Relaxed point defects in Zn3Si13Ni8 (R-3)

Each is one defect in a periodic cell, named by the atoms that it adds and removes. Nearby atoms may have rearranged, and its site needn't be the most stable one. Unless it was free, the lattice is the bulk crystal's, which may come from another functional.

One interstitial H atom (HNi16Si26Zn6), relaxed in r2SCAN with the lattice free:
49
Lattice="0.0425 8.8342 -3.105 7.6391 4.4568 3.1134 7.6321 -4.4037 -3.1716" pbc="T T T"
Si 7.672 2.258 -5.472
Si 9.586 5.535 -5.463
Si 5.796 5.557 -5.455
Si 5.786 1.157 -3.907
Zn 3.874 4.484 -3.939
Si 7.683 4.46 -3.945
Si 11.543 4.458 -3.897
Si 5.745 7.785 -3.879
Ni 5.84 -1.088 -3.096
Ni 3.864 2.224 -3.146
Ni 7.6 2.31 -3.121
Ni 9.602 5.464 -3.121
Ni 5.859 5.604 -3.113
Ni 13.404 5.679 -3.087
Ni 3.783 8.786 -3.019
Si 7.71 0.041 -2.382
Si 9.572 3.298 -2.384
Si 5.715 3.388 -2.36
Si 7.74 6.681 -2.366
Si 11.479 6.714 -2.369
Zn 3.767 0.011 -2.275
Si 3.836 6.592 -2.346
Zn 9.596 -1.095 -0.853
Si 11.378 2.2 -0.883
Si 3.86 2.196 -0.796
Si 7.59 2.218 -0.816
H 12.226 3.689 -0.786
Zn 1.893 5.514 -0.806
Si 9.643 5.518 -0.812
Si 5.778 5.605 -0.807
Si 7.644 8.873 -0.814
Ni 11.559 0.1 -0.126
Ni 1.926 3.22 -0.088
Ni 9.469 3.286 -0.062
Ni 5.746 3.44 -0.051
Ni 7.781 6.604 -0.062
Ni 9.497 10.026 -0.093
Ni 0.009 0.016 -0.009
Ni 7.636 0.029 -0.048
Ni 3.853 6.632 -0.014
Si 9.559 1.099 0.717
Si 3.797 4.408 0.72
Zn 5.848 7.774 0.713
Si 9.598 7.813 0.721
Zn 5.697 1.162 0.784
Si 7.657 4.452 0.762
Si 5.757 3.368 2.289
Si 9.532 3.354 2.286
Si 7.667 6.656 2.281
